Relaxed surfaces of Pt2Sn3 (P63/mmc)

Miller indices refer to the conventional cell with roughly a = 4.3 Å, c = 13.0 Å. A slab's termination, or an adsorbate's site, needn't be the most stable one. Unless it was free, the lattice is the bulk crystal's, which may come from another functional.

A (0001) slab (4 Pt and 6 Sn atoms), relaxed in r2SCAN:
10
Lattice="4.3703 0 0 -2.1851 3.7847 0 0 0 25.4824" pbc="T T F"
Sn 0 2.523 7.205
Pt 2.185 1.262 8.101
Sn 0 0 9.496
Pt 2.185 1.262 10.884
Sn 0 2.523 11.818
Sn 2.185 1.262 13.664
Pt 0 2.523 14.598
Sn 0 0 15.986
Pt 0 2.523 17.381
Sn 2.185 1.262 18.277

A (0001) slab with CO added as an adsorbate (1 C, 1 O, 12 Pt and 18 Sn atoms), relaxed in r2SCAN with the first 15 atoms held:
32
Lattice="0 7.5695 0 -6.5554 3.7847 0 0 0 25.4824" pbc="T T F"
Sn -4.37 2.523 5.955
Sn 0 2.523 5.955
Sn -2.185 6.308 5.955
Pt -2.185 1.262 6.851
Pt -4.37 5.046 6.851
Pt 0 5.046 6.851
Sn 0 0 8.246
Sn -2.185 3.785 8.246
Sn -4.37 7.569 8.246
Pt -2.185 1.262 9.634
Pt -4.37 5.046 9.634
Pt 0 5.046 9.634
Sn -4.37 2.523 10.568
Sn 0 2.523 10.568
Sn -2.185 6.308 10.568
Sn -2.165 1.273 12.433
Sn 0 5.023 12.432
Sn -4.39 5.057 12.433
Pt -2.185 6.307 13.306
Pt -4.37 10.092 13.306
Pt 0 2.523 13.497
Sn 0 0.015 14.747
Sn -2.171 3.778 14.747
Sn -4.384 7.562 14.747
Pt -4.37 2.524 16.049
Pt -2.183 6.308 16.049
Pt -0.001 2.526 16.314
Sn -4.12 4.903 17.202
Sn -2.437 8.685 17.203
Sn -6.554 9.126 17.213
C -0.003 2.525 18.184
O -0.004 2.522 19.339

A (0001) slab with CO added as an adsorbate (1 C, 1 O, 12 Pt and 18 Sn atoms), relaxed in r2SCAN with the first 15 atoms held:
32
Lattice="0 7.5695 0 -6.5554 3.7847 0 0 0 25.4824" pbc="T T F"
Sn -4.37 2.523 5.955
Sn 0 2.523 5.955
Sn -2.185 6.308 5.955
Pt -2.185 1.262 6.851
Pt -4.37 5.046 6.851
Pt 0 5.046 6.851
Sn 0 0 8.246
Sn -2.185 3.785 8.246
Sn -4.37 7.569 8.246
Pt -2.185 1.262 9.634
Pt -4.37 5.046 9.634
Pt 0 5.046 9.634
Sn -4.37 2.523 10.568
Sn 0 2.523 10.568
Sn -2.185 6.308 10.568
Sn -2.178 1.265 12.431
Sn -4.375 5.051 12.43
Sn -6.553 8.824 12.43
Pt -4.37 2.529 13.327
Pt -2.179 6.305 13.326
Pt -0.001 2.522 13.413
Sn -4.389 7.557 14.731
Sn 0 0.05 14.772
Sn -2.142 3.759 14.772
Pt -4.329 2.534 16.073
Pt -2.156 6.335 16.073
Pt -6.508 6.335 16.286
Sn -4.203 4.984 17.116
Sn -6.525 9.006 17.11
Sn -2.514 8.64 17.346
C -0.527 2.222 18.14
O -0.257 2.385 19.268
